Relaxed structures from a DFT study of an adlayer of CO on Al-terminated Al3Ta(110)

They can include metastable forms and reference structures, such as a clean host or a free molecule. Learned potentials proposed many of the starting structures, and made any amorphous part.

A slab (Al66C21O21Ta18), relaxed in rev-vdW-DF2 with the first 48 atoms held:
126
Lattice="10.8783 0 0 -2.7196 12.8247 0 0 0 25" pbc="T T F"
Al 1.36 2.138 6
Al 4.079 2.138 6
Al 6.799 2.138 6
Al 9.518 2.138 6
Al -1.36 6.412 6
Al 1.36 6.412 6
Al 4.079 6.412 6
Al 6.799 6.412 6
Al -1.36 10.687 6
Al 1.36 10.687 6
Al 4.079 10.687 6
Al 6.799 10.687 6
Al 0 0 7.36
Ta 2.72 0 7.36
Al 5.439 0 7.36
Ta 8.159 0 7.36
Ta 0 4.275 7.36
Al 2.72 4.275 7.36
Ta 5.439 4.275 7.36
Al 8.159 4.275 7.36
Al 0 8.55 7.36
Ta 2.72 8.55 7.36
Al 5.439 8.55 7.36
Ta 8.159 8.55 7.36
Al 1.36 2.138 8.72
Al 4.079 2.138 8.72
Al 6.799 2.138 8.72
Al 9.518 2.138 8.72
Al -1.36 6.412 8.72
Al 1.36 6.412 8.72
Al 4.079 6.412 8.72
Al 6.799 6.412 8.72
Al -1.36 10.687 8.72
Al 1.36 10.687 8.72
Al 4.079 10.687 8.72
Al 6.799 10.687 8.72
Ta 0 0 10.079
Al 2.72 0 10.079
Ta 5.439 0 10.079
Al 8.159 0 10.079
Al 0 4.275 10.079
Ta 2.72 4.275 10.079
Al 5.439 4.275 10.079
Ta 8.159 4.275 10.079
Ta 0 8.55 10.079
Al 2.72 8.55 10.079
Ta 5.439 8.55 10.079
Al 8.159 8.55 10.079
Al 1.384 2.195 11.398
Al 4.12 2.164 11.399
Al 1.368 6.361 11.427
Al 9.495 6.396 11.431
Al 1.357 10.659 11.443
Al 6.785 2.105 11.512
Al 9.502 2.148 11.477
Al 4.107 6.429 11.477
Al 6.784 6.42 11.479
Al -1.391 10.668 11.541
Al 6.808 10.714 11.456
Al 4.062 10.764 11.501
Al 8.119 4.215 12.609
Ta 5.457 4.283 12.721
Al -0.188 8.524 12.676
Al 5.356 8.775 12.738
Al 0.066 0.248 12.774
Ta 8.111 8.434 12.81
Ta 0.016 12.798 12.768
Ta 2.707 8.542 12.887
Al 2.843 4.287 13.016
Al 2.755 12.711 12.97
Ta 0.116 4.318 13.198
Ta 5.535 12.808 13.3
Al 4.398 2.047 14.067
Al 1.572 2.088 14.145
Al 7.318 10.898 14.072
C -0.975 11.844 14.142
Al 1.479 6.449 14.228
C 1.031 8.455 14.171
C 9.104 4.569 14.266
Al 7.016 5.931 14.333
Al 4.264 6.34 14.293
Al -1.331 6.556 14.28
C 6.34 8.32 14.382
C 3.749 9.192 14.403
Al 1.31 10.96 14.449
C 6.414 1.047 14.511
Al 9.641 1.999 14.551
Al 6.798 2.998 14.702
O 5.793 7.189 15.042
C 7.188 9.203 15.021
O -1.755 11.174 14.968
O 8.592 3.486 15.134
C 0.657 4.221 15.175
O 0.503 9.396 15.163
C 6.001 12.366 15.191
Al -1.402 9.288 15.318
O 4.184 9.738 15.441
Al 3.881 11.609 15.352
O 6.12 0.468 15.774
C 1.386 1.283 15.932
C 3.966 2.154 16.04
C 1.945 7.031 16.069
C 4.223 5.492 16.239
O 7.891 8.936 16.169
O 0.854 4.199 16.343
C -0.987 6.755 16.256
C 7.326 5.641 16.401
C 1.15 11.688 16.382
O 6.307 12.248 16.383
C 9.62 1.784 16.698
C 6.626 2.805 16.826
O 1.417 0.725 16.947
O 2.126 7.632 17.039
O 3.779 2.222 17.176
O 3.982 5.044 17.267
O -0.838 6.837 17.403
O 7.422 5.641 17.546
C -1.004 9.865 17.474
O 1.337 12.004 17.477
C 4.202 11.461 17.556
O 9.783 1.961 17.813
O 6.513 2.741 17.957
O 5.338 8.228 18.163
O -1.065 10.116 18.575
C 6.29 8.556 18.687
O 4.319 11.549 18.678

A slab (Al66C21O21Ta18), relaxed in rev-vdW-DF2 with the first 48 atoms held:
126
Lattice="10.8783 0 0 -2.7196 12.8247 0 0 0 25" pbc="T T F"
Al 1.36 2.138 6
Al 4.079 2.138 6
Al 6.799 2.138 6
Al 9.518 2.138 6
Al -1.36 6.412 6
Al 1.36 6.412 6
Al 4.079 6.412 6
Al 6.799 6.412 6
Al -1.36 10.687 6
Al 1.36 10.687 6
Al 4.079 10.687 6
Al 6.799 10.687 6
Al 0 0 7.36
Ta 2.72 0 7.36
Al 5.439 0 7.36
Ta 8.159 0 7.36
Ta 0 4.275 7.36
Al 2.72 4.275 7.36
Ta 5.439 4.275 7.36
Al 8.159 4.275 7.36
Al 0 8.55 7.36
Ta 2.72 8.55 7.36
Al 5.439 8.55 7.36
Ta 8.159 8.55 7.36
Al 1.36 2.138 8.72
Al 4.079 2.138 8.72
Al 6.799 2.138 8.72
Al 9.518 2.138 8.72
Al -1.36 6.412 8.72
Al 1.36 6.412 8.72
Al 4.079 6.412 8.72
Al 6.799 6.412 8.72
Al -1.36 10.687 8.72
Al 1.36 10.687 8.72
Al 4.079 10.687 8.72
Al 6.799 10.687 8.72
Ta 0 0 10.079
Al 2.72 0 10.079
Ta 5.439 0 10.079
Al 8.159 0 10.079
Al 0 4.275 10.079
Ta 2.72 4.275 10.079
Al 5.439 4.275 10.079
Ta 8.159 4.275 10.079
Ta 0 8.55 10.079
Al 2.72 8.55 10.079
Ta 5.439 8.55 10.079
Al 8.159 8.55 10.079
Al 6.785 2.127 11.414
Al 9.505 6.402 11.414
Al 1.346 10.676 11.414
Al 9.501 2.14 11.46
Al 1.34 2.163 11.499
Al 4.026 2.151 11.463
Al 1.342 6.415 11.46
Al 4.059 6.438 11.499
Al 6.746 6.426 11.463
Al -1.413 10.7 11.463
Al 4.061 10.69 11.46
Al 6.779 10.713 11.499
Al 5.285 0.077 12.753
Al 10.798 0.083 12.812
Ta -0.018 4.26 12.839
Al 2.639 4.357 12.812
Al 8.004 4.352 12.753
Ta 2.702 8.535 12.839
Al -0.154 8.627 12.753
Al 5.359 8.633 12.812
Ta 5.422 12.81 12.839
Ta 5.366 4.245 12.892
Ta 8.086 8.52 12.892
Ta -0.073 12.795 12.892
Al 6.741 2.094 14.104
Al 9.461 6.369 14.103
Al 1.303 10.644 14.103
C 6.354 0.01 14.312
Al 3.754 2.459 14.288
C 9.074 4.285 14.312
Al 6.473 6.734 14.287
C 0.915 8.559 14.312
Al -1.686 11.009 14.287
Al 9.379 2.21 14.446
Al 1.22 6.484 14.445
Al 3.94 10.759 14.445
O 0.226 2.732 14.461
O 2.946 7.006 14.461
O 5.665 11.282 14.461
Al 1.244 1.335 14.822
C 5.992 4.204 14.813
Al 3.964 5.61 14.823
C 8.712 8.479 14.813
Al 6.683 9.885 14.822
C 0.554 12.754 14.813
C 6.629 0.632 15.558
C 2.754 3.993 15.556
C 9.348 4.907 15.558
C 5.474 8.268 15.556
C 1.19 9.182 15.558
C 8.194 12.543 15.556
O 6.399 4.143 15.952
O -1.759 8.417 15.952
O 0.961 12.692 15.952
C 4.605 2.124 16.178
C 7.323 6.398 16.178
C -0.835 10.673 16.177
O 1.992 3.905 16.493
O 4.713 8.18 16.493
O 7.432 12.455 16.493
C 9.108 2.138 16.611
C 0.949 6.412 16.611
C 3.669 10.688 16.611
O 6.838 0.272 16.696
O 9.558 4.548 16.696
O 1.4 8.822 16.696
C 1.613 1.673 16.877
C 4.332 5.947 16.877
C 7.052 10.222 16.877
O 4.7 2.256 17.313
O 7.419 6.531 17.312
O -0.739 10.805 17.312
O 8.788 1.996 17.691
O 0.628 6.271 17.69
O 3.348 10.546 17.691
O 1.592 1.449 17.994
O 4.311 5.726 17.994
O 7.032 9.999 17.994

A slab (Al66C24O24Ta18), relaxed in rev-vdW-DF2 with the first 48 atoms held:
132
Lattice="10.8783 0 0 -2.7196 12.8247 0 0 0 25" pbc="T T F"
Al 1.36 2.138 6
Al 4.079 2.138 6
Al 6.799 2.138 6
Al 9.518 2.138 6
Al -1.36 6.412 6
Al 1.36 6.412 6
Al 4.079 6.412 6
Al 6.799 6.412 6
Al -1.36 10.687 6
Al 1.36 10.687 6
Al 4.079 10.687 6
Al 6.799 10.687 6
Al 0 0 7.36
Ta 2.72 0 7.36
Al 5.439 0 7.36
Ta 8.159 0 7.36
Ta 0 4.275 7.36
Al 2.72 4.275 7.36
Ta 5.439 4.275 7.36
Al 8.159 4.275 7.36
Al 0 8.55 7.36
Ta 2.72 8.55 7.36
Al 5.439 8.55 7.36
Ta 8.159 8.55 7.36
Al 1.36 2.138 8.72
Al 4.079 2.138 8.72
Al 6.799 2.138 8.72
Al 9.518 2.138 8.72
Al -1.36 6.412 8.72
Al 1.36 6.412 8.72
Al 4.079 6.412 8.72
Al 6.799 6.412 8.72
Al -1.36 10.687 8.72
Al 1.36 10.687 8.72
Al 4.079 10.687 8.72
Al 6.799 10.687 8.72
Ta 0 0 10.079
Al 2.72 0 10.079
Ta 5.439 0 10.079
Al 8.159 0 10.079
Al 0 4.275 10.079
Ta 2.72 4.275 10.079
Al 5.439 4.275 10.079
Ta 8.159 4.275 10.079
Ta 0 8.55 10.079
Al 2.72 8.55 10.079
Ta 5.439 8.55 10.079
Al 8.159 8.55 10.079
Al 6.823 2.138 11.405
Al -1.336 6.408 11.442
Al 1.336 10.682 11.355
Al 4.101 10.719 11.354
Al 6.829 10.661 11.404
Al 1.373 2.146 11.473
Al 9.542 2.199 11.53
Al 4.146 6.402 11.456
Al 6.812 6.439 11.495
Al 1.373 6.47 11.469
Al -1.368 10.685 11.468
Al 4.09 2.028 11.607
Al 2.76 4.389 12.735
Ta 5.392 12.747 12.749
Al 10.805 0.015 12.835
Ta 0.107 4.455 12.82
Ta 8.273 8.565 12.771
Al 0.31 8.706 12.81
Al 2.627 12.58 12.825
Ta -0.003 12.655 12.815
Ta 5.538 4.221 12.878
Al 4.573 8.669 12.86
Al 8.29 4.323 12.991
C 9.337 5.969 13.485
C 6.385 8.359 13.715
Al 7.047 2.17 14.019
Al 6.5 10.501 14.112
Al 1.54 2.2 14.152
C 1.294 0.212 14.321
C 9.122 0.108 14.425
C 6.444 0.314 14.415
C 6.626 4.758 14.415
O 8.558 3.016 14.516
C 3.658 3.929 14.493
Al 4.789 6.49 14.501
C -1.371 8.442 14.526
C 0.863 12.066 14.627
Al -0.136 6.815 14.707
Ta 2.416 8.047 14.696
O 3.207 2.613 14.931
Al 8.11 6.763 14.947
O 6.365 7.455 14.856
Al 4.647 1.454 14.95
C 0.442 4.298 15.149
Al 2.193 5.4 15.181
Al 0.782 10.126 15.203
C 4.431 4.693 15.446
O 7.255 5.149 15.437
O -1.02 9.611 15.388
Al -2.277 10.915 15.442
O 3.829 12.232 15.442
O 0.445 2.832 15.53
Al 3.628 10.452 15.507
O 9.388 0.546 15.605
O -1.604 12.545 15.599
Al 9.625 2.33 15.7
O 1.182 12.805 15.685
C -0.306 5.169 15.954
C 5.598 9.957 16.018
C 3.67 7.714 16.279
C 1.299 8.006 16.38
O 4.825 4.232 16.565
C 5.441 2.221 16.713
O 6.153 9.396 16.912
O -0.997 4.902 17.004
C 8.465 7.248 16.972
C 2.355 5.073 17.309
O 4.178 7.474 17.317
C 0.638 10.873 17.265
C 9.308 3.115 17.527
O 0.808 7.928 17.459
C 8.196 11.014 17.526
O 6.111 2.212 17.648
C 3.385 10.534 17.557
O 8.748 7.773 17.937
C 2.43 1.582 18.11
O 0.451 11.227 18.333
O 1.338 1.405 18.365
O 2.151 4.955 18.417
O 7.752 11.303 18.532
O 8.993 3.152 18.633
O 3.613 10.357 18.666
C 6.276 5.632 18.83
O 5.487 5.236 19.542

A slab (Al66C24O24Ta18), relaxed in rev-vdW-DF2 with the first 48 atoms held:
132
Lattice="10.8783 0 0 -2.7196 12.8247 0 0 0 25" pbc="T T F"
Al 1.36 2.138 6
Al 4.079 2.138 6
Al 6.799 2.138 6
Al 9.518 2.138 6
Al -1.36 6.412 6
Al 1.36 6.412 6
Al 4.079 6.412 6
Al 6.799 6.412 6
Al -1.36 10.687 6
Al 1.36 10.687 6
Al 4.079 10.687 6
Al 6.799 10.687 6
Al 0 0 7.36
Ta 2.72 0 7.36
Al 5.439 0 7.36
Ta 8.159 0 7.36
Ta 0 4.275 7.36
Al 2.72 4.275 7.36
Ta 5.439 4.275 7.36
Al 8.159 4.275 7.36
Al 0 8.55 7.36
Ta 2.72 8.55 7.36
Al 5.439 8.55 7.36
Ta 8.159 8.55 7.36
Al 1.36 2.138 8.72
Al 4.079 2.138 8.72
Al 6.799 2.138 8.72
Al 9.518 2.138 8.72
Al -1.36 6.412 8.72
Al 1.36 6.412 8.72
Al 4.079 6.412 8.72
Al 6.799 6.412 8.72
Al -1.36 10.687 8.72
Al 1.36 10.687 8.72
Al 4.079 10.687 8.72
Al 6.799 10.687 8.72
Ta 0 0 10.079
Al 2.72 0 10.079
Ta 5.439 0 10.079
Al 8.159 0 10.079
Al 0 4.275 10.079
Ta 2.72 4.275 10.079
Al 5.439 4.275 10.079
Ta 8.159 4.275 10.079
Ta 0 8.55 10.079
Al 2.72 8.55 10.079
Ta 5.439 8.55 10.079
Al 8.159 8.55 10.079
Al 1.355 2.097 11.427
Al 4.084 2.097 11.427
Al 6.795 2.097 11.427
Al 9.523 2.097 11.427
Al -1.359 6.412 11.408
Al 1.36 6.412 11.408
Al 4.08 6.412 11.408
Al 6.799 6.412 11.408
Al -1.364 10.728 11.427
Al 1.365 10.728 11.427
Al 4.075 10.728 11.427
Al 6.804 10.728 11.427
Al 2.72 4.246 12.836
Al 8.159 4.246 12.836
Al 0.001 8.579 12.836
Al 5.44 8.579 12.836
Ta 0.001 4.324 12.875
Ta 5.44 4.324 12.875
Ta 2.721 8.5 12.875
Ta 8.16 8.5 12.875
Ta 2.72 0 13.013
Ta 8.159 0 13.012
Al 0.001 0 13.541
Al 5.44 0 13.541
Al -1.357 6.413 14.115
Al 1.362 6.412 14.116
Al 4.082 6.413 14.115
Al 6.802 6.412 14.116
Al 1.378 2.271 14.162
Al 4.063 2.271 14.161
Al 6.817 2.271 14.162
Al 9.502 2.271 14.161
Al -1.341 10.554 14.161
Al 1.344 10.553 14.162
Al 4.098 10.554 14.161
Al 6.783 10.553 14.162
C 0.002 4.498 14.891
C 5.441 4.498 14.891
C 2.72 8.327 14.891
C 8.159 8.327 14.891
C 2.72 0 15.045
C 8.159 0 15.045
C 0.001 0 15.648
C 5.44 0 15.649
C 2.725 5.7 15.573
C 8.165 5.7 15.574
C 0.002 7.125 15.573
C 5.441 7.125 15.573
O 0.002 4.564 16.085
O 5.442 4.564 16.085
O 2.719 8.261 16.085
O 8.158 8.261 16.086
O 2.72 0 16.232
O 8.159 0 16.232
C 1.373 2.424 16.188
C 4.066 2.422 16.186
C 6.812 2.423 16.188
C 9.505 2.421 16.186
C -1.345 10.403 16.185
C 1.348 10.402 16.189
C 4.094 10.403 16.185
C 6.787 10.402 16.188
O 5.444 7.774 16.55
O 2.725 5.051 16.55
O 8.165 5.052 16.551
O 0.005 7.774 16.55
O 0.001 0 16.803
O 5.44 0 16.803
O 1.395 2.395 17.331
O 4.044 2.392 17.328
O 6.834 2.394 17.33
O 9.483 2.391 17.328
O -1.324 10.431 17.328
O 1.325 10.434 17.331
O 4.114 10.43 17.328
O 6.764 10.434 17.331
C 0.441 5.317 19.14
C 5.903 5.331 19.138
C 3.171 7.491 19.137
C 8.618 7.515 19.147
O -0.169 4.405 19.428
O 5.31 4.407 19.424
O 2.572 8.411 19.422
O 8.013 8.431 19.433

A slab (Al66C24O24Ta18), relaxed in rev-vdW-DF2 with the first 48 atoms held:
132
Lattice="10.8783 0 0 -2.7196 12.8247 0 0 0 25" pbc="T T F"
Al 1.36 2.138 6
Al 4.079 2.138 6
Al 6.799 2.138 6
Al 9.518 2.138 6
Al -1.36 6.412 6
Al 1.36 6.412 6
Al 4.079 6.412 6
Al 6.799 6.412 6
Al -1.36 10.687 6
Al 1.36 10.687 6
Al 4.079 10.687 6
Al 6.799 10.687 6
Al 0 0 7.36
Ta 2.72 0 7.36
Al 5.439 0 7.36
Ta 8.159 0 7.36
Ta 0 4.275 7.36
Al 2.72 4.275 7.36
Ta 5.439 4.275 7.36
Al 8.159 4.275 7.36
Al 0 8.55 7.36
Ta 2.72 8.55 7.36
Al 5.439 8.55 7.36
Ta 8.159 8.55 7.36
Al 1.36 2.138 8.72
Al 4.079 2.138 8.72
Al 6.799 2.138 8.72
Al 9.518 2.138 8.72
Al -1.36 6.412 8.72
Al 1.36 6.412 8.72
Al 4.079 6.412 8.72
Al 6.799 6.412 8.72
Al -1.36 10.687 8.72
Al 1.36 10.687 8.72
Al 4.079 10.687 8.72
Al 6.799 10.687 8.72
Ta 0 0 10.079
Al 2.72 0 10.079
Ta 5.439 0 10.079
Al 8.159 0 10.079
Al 0 4.275 10.079
Ta 2.72 4.275 10.079
Al 5.439 4.275 10.079
Ta 8.159 4.275 10.079
Ta 0 8.55 10.079
Al 2.72 8.55 10.079
Ta 5.439 8.55 10.079
Al 8.159 8.55 10.079
Al 1.316 2.165 11.402
Al 6.756 2.165 11.402
Al 1.336 10.714 11.359
Al 6.776 10.715 11.359
Al -1.301 6.435 11.498
Al 1.356 6.426 11.487
Al 4.138 6.435 11.498
Al 6.795 6.427 11.487
Al -1.403 10.718 11.469
Al 4.036 10.718 11.468
Al 4.072 2.115 11.553
Al 9.511 2.115 11.553
Al 2.633 4.338 12.555
Al 8.072 4.338 12.555
Ta 2.57 0.039 12.807
Ta 8.008 0.039 12.806
Al 0.08 8.938 12.826
Al 5.52 8.94 12.827
Ta 2.881 8.423 12.944
Ta 8.32 8.423 12.944
Ta -0.059 4.265 13.014
Ta 5.38 4.266 13.014
Al 2.594 12.096 13.38
Al 8.033 12.094 13.383
Al 1.669 2.374 14.077
Al 7.108 2.375 14.076
Al 4.38 1.784 14.348
Al 9.819 1.784 14.349
C 3.476 4.517 14.302
C 8.915 4.517 14.302
Al -0.991 6.521 14.402
Al 4.448 6.523 14.401
C 1.254 8.539 14.368
C 6.693 8.541 14.37
C 0.537 12.062 14.423
C 5.981 12.062 14.422
Al 1.829 5.875 14.494
Al 7.268 5.877 14.493
C -1.462 8.898 14.488
C 3.978 8.9 14.486
C 0.752 0.726 14.554
C 6.192 0.727 14.552
O 3.101 3.182 14.977
O 8.539 3.182 14.977
C 0.206 3.92 14.989
C 5.646 3.921 14.989
O 0.711 7.274 14.961
O 6.149 7.275 14.96
Al 1.672 10.116 15.451
Al 7.109 10.115 15.458
O -1.141 9.384 15.611
O 4.298 9.387 15.609
O 0.426 11.505 15.651
O 5.866 11.506 15.651
O 0.935 0.244 15.89
O 6.375 0.246 15.888
Al -1.473 11.303 15.916
Al 3.968 11.305 15.911
O 0.192 3.707 16.182
O 5.633 3.708 16.181
C 4.185 1.289 16.472
C 9.618 1.29 16.472
C -1.024 6.628 16.535
C 4.412 6.636 16.533
C 1.859 5.456 16.635
C 7.292 5.466 16.636
C 1.273 9.437 17.415
C 6.708 9.444 17.424
O 3.943 1.143 17.57
O 9.374 1.145 17.57
O -1.021 6.929 17.637
O 4.413 6.944 17.633
O 2.011 5.39 17.763
O 7.436 5.411 17.766
C -1.314 10.853 17.938
C 4.117 10.861 17.935
O 1.561 8.827 18.349
O 6.994 8.846 18.366
O -1.534 10.53 19.015
O 3.896 10.545 19.014
C 1.244 1.323 19.058
C 6.681 1.343 19.074
O 1.276 2.456 19.072
O 6.713 2.476 19.091

A slab (Al66C24O24Ta18), relaxed in rev-vdW-DF2 with the first 48 atoms held:
132
Lattice="10.8783 0 0 -2.7196 12.8247 0 0 0 25" pbc="T T F"
Al 1.36 2.138 6
Al 4.079 2.138 6
Al 6.799 2.138 6
Al 9.518 2.138 6
Al -1.36 6.412 6
Al 1.36 6.412 6
Al 4.079 6.412 6
Al 6.799 6.412 6
Al -1.36 10.687 6
Al 1.36 10.687 6
Al 4.079 10.687 6
Al 6.799 10.687 6
Al 0 0 7.36
Ta 2.72 0 7.36
Al 5.439 0 7.36
Ta 8.159 0 7.36
Ta 0 4.275 7.36
Al 2.72 4.275 7.36
Ta 5.439 4.275 7.36
Al 8.159 4.275 7.36
Al 0 8.55 7.36
Ta 2.72 8.55 7.36
Al 5.439 8.55 7.36
Ta 8.159 8.55 7.36
Al 1.36 2.138 8.72
Al 4.079 2.138 8.72
Al 6.799 2.138 8.72
Al 9.518 2.138 8.72
Al -1.36 6.412 8.72
Al 1.36 6.412 8.72
Al 4.079 6.412 8.72
Al 6.799 6.412 8.72
Al -1.36 10.687 8.72
Al 1.36 10.687 8.72
Al 4.079 10.687 8.72
Al 6.799 10.687 8.72
Ta 0 0 10.079
Al 2.72 0 10.079
Ta 5.439 0 10.079
Al 8.159 0 10.079
Al 0 4.275 10.079
Ta 2.72 4.275 10.079
Al 5.439 4.275 10.079
Ta 8.159 4.275 10.079
Ta 0 8.55 10.079
Al 2.72 8.55 10.079
Ta 5.439 8.55 10.079
Al 8.159 8.55 10.079
Al 1.316 2.105 11.441
Al 9.485 6.406 11.417
Al 6.751 2.11 11.486
Al 9.466 2.12 11.485
Al 4.063 2.154 11.492
Al 1.317 6.404 11.505
Al 4.006 6.404 11.472
Al 6.741 6.437 11.48
Al -1.384 10.718 11.51
Al 1.346 10.714 11.514
Al 4.027 10.66 11.511
Al 6.742 10.669 11.496
Al 2.588 4.147 12.618
Al 7.97 4.248 12.596
Al 5.233 8.492 12.597
Al 7.989 12.782 12.611
Al -0.164 8.557 12.732
Al 5.396 0.095 12.886
Ta -0.087 4.201 12.968
Ta 5.334 4.38 12.98
Ta 2.689 0.105 13.055
Ta 8.05 8.567 13.05
Ta 5.33 12.688 13.094
Ta 2.529 8.423 13.16
C 8.907 4.556 14.239
Al -1.137 6.423 14.185
C 0.705 0.433 14.261
Al 9.745 1.84 14.331
C 3.416 4.745 14.273
Al 1.686 5.953 14.309
Al 7.073 6.24 14.336
C 6.123 8.891 14.295
Al 6.958 2.182 14.379
C 0.637 9.239 14.404
Al 4.37 10.11 14.432
Al -1.021 10.63 14.369
Al 1.771 10.882 14.429
Al 4.289 2.089 14.451
Al 1.581 2.271 14.539
Al 7.068 10.78 14.529
C 3.527 11.968 14.534
Al 4.352 6.525 14.571
O 8.476 3.331 14.924
O 3.07 3.495 15.038
C 0.121 4.08 14.974
C 5.744 4.245 14.952
O -2.352 11.974 14.985
C 0.206 12.724 15.048
O 5.823 7.617 15.06
C 2.844 8.063 15.097
C 8.343 8.442 15.058
C 5.692 12.486 15.051
O 0.359 8.604 15.657
O 3.138 12.55 15.672
C -0.144 7.307 15.772
O 0.053 4.055 16.18
O 5.779 4.154 16.157
O 8.275 8.372 16.248
O 0.091 12.659 16.246
O 2.863 7.994 16.32
O 5.708 12.402 16.259
C 7.148 1.81 16.442
C 7.675 5.837 16.372
C 9.86 1.662 16.451
C 4.364 1.785 16.51
C 1.883 5.587 16.505
C -0.887 10.356 16.548
C 4.458 9.882 16.632
C 2.042 10.91 16.569
C 1.728 2.105 16.68
C 7.225 10.614 16.704
C 4.688 6.331 16.826
O -0.258 6.887 16.908
O 8.103 5.53 17.378
O 9.927 1.577 17.586
O 4.545 1.728 17.638
O 7.098 1.838 17.583
O 2.191 5.312 17.563
O 4.679 9.74 17.739
O -0.793 10.316 17.679
O 1.958 10.956 17.709
O 1.714 2.115 17.82
O 7.275 10.629 17.84
O 4.939 6.435 17.928

A slab (Al66C24O24Ta18), relaxed in rev-vdW-DF2 with the first 48 atoms held:
132
Lattice="10.8783 0 0 -2.7196 12.8247 0 0 0 25" pbc="T T F"
Al 1.36 2.138 6
Al 4.079 2.138 6
Al 6.799 2.138 6
Al 9.518 2.138 6
Al -1.36 6.412 6
Al 1.36 6.412 6
Al 4.079 6.412 6
Al 6.799 6.412 6
Al -1.36 10.687 6
Al 1.36 10.687 6
Al 4.079 10.687 6
Al 6.799 10.687 6
Al 0 0 7.36
Ta 2.72 0 7.36
Al 5.439 0 7.36
Ta 8.159 0 7.36
Ta 0 4.275 7.36
Al 2.72 4.275 7.36
Ta 5.439 4.275 7.36
Al 8.159 4.275 7.36
Al 0 8.55 7.36
Ta 2.72 8.55 7.36
Al 5.439 8.55 7.36
Ta 8.159 8.55 7.36
Al 1.36 2.138 8.72
Al 4.079 2.138 8.72
Al 6.799 2.138 8.72
Al 9.518 2.138 8.72
Al -1.36 6.412 8.72
Al 1.36 6.412 8.72
Al 4.079 6.412 8.72
Al 6.799 6.412 8.72
Al -1.36 10.687 8.72
Al 1.36 10.687 8.72
Al 4.079 10.687 8.72
Al 6.799 10.687 8.72
Ta 0 0 10.079
Al 2.72 0 10.079
Ta 5.439 0 10.079
Al 8.159 0 10.079
Al 0 4.275 10.079
Ta 2.72 4.275 10.079
Al 5.439 4.275 10.079
Ta 8.159 4.275 10.079
Ta 0 8.55 10.079
Al 2.72 8.55 10.079
Ta 5.439 8.55 10.079
Al 8.159 8.55 10.079
Al 4.148 10.736 11.277
Al 4.05 2.178 11.397
Al 6.902 2.155 11.357
Al 1.387 6.43 11.44
Al 6.803 6.381 11.355
Al 1.297 10.628 11.422
Al 6.839 10.689 11.393
Al 1.423 2.185 11.522
Al 9.602 2.161 11.519
Al 4.154 6.345 11.453
Al -1.312 6.449 11.488
Al -1.353 10.677 11.598
Al 8.124 4.336 12.717
Ta 5.479 4.184 12.759
Ta 0.139 4.359 12.844
Ta 8 8.479 12.804
Al -2.705 12.801 12.812
Ta 5.363 12.819 12.761
Ta 2.923 0.097 12.909
Al 3.939 8.697 12.882
Al 0.08 8.505 13.024
Al 5.59 1.308 13.378
Al 2.79 11.453 13.399
Al 2.862 5.109 13.507
C 5.86 8.518 13.638
Al 6.567 6.34 14.021
Al 6.154 10.496 13.959
C 9.394 4.654 14.186
C 3.991 3.527 14.252
C 1.04 0.757 14.353
Al 2.394 2.333 14.437
C 8.771 9.325 14.399
Al 9.237 6.631 14.509
C 8.483 0.774 14.559
C 1.088 3.954 14.605
C 3.754 0.371 14.714
Al -0.346 2.271 14.816
C 5.176 3.881 14.824
O 5.571 7.638 14.822
C 7.062 1.022 14.859
Ta 1.974 9.361 15.03
O 3.042 6.072 15.057
Al 7.276 3.025 15.228
O 9.071 3.532 15.153
Al -0.272 11.259 15.233
O -1.724 9.991 15.382
Al 3.875 7.613 15.452
O -1.71 12.552 15.481
O 9.407 0.893 15.633
Al 1.348 6.45 15.695
O 1.065 4.605 15.8
C 7.597 6.054 15.83
O 4.037 0.5 15.9
Al 7.44 12.04 15.858
O 6.662 0.257 15.954
O 5.769 3.7 15.992
Al 3.916 11.281 15.963
C 5.906 10.541 16.113
C -0.722 6.477 16.424
C 0.531 9.1 16.436
C 2.848 2.581 16.555
C 2.908 9.326 16.804
O 6.096 9.494 16.769
C 0.055 2.687 16.966
O 7.466 5.8 16.966
C 7.654 2.411 17.372
C 4.688 7.145 17.394
O -0.144 8.989 17.4
C 0.067 11.588 17.366
O -1.038 6.143 17.511
O 3.208 2.965 17.564
C 1.79 6.558 17.769
C 7.617 11.897 17.929
O 3.261 9.247 17.963
O 0.011 2.86 18.088
C 3.948 11.641 18.099
O 5.163 6.858 18.38
O 0.58 11.8 18.365
O 7.815 2.115 18.451
O 1.649 6.806 18.871
O 7.412 11.346 18.913
O 4.226 11.948 19.156
C 4.703 1.596 20.034
O 3.722 1.599 20.602
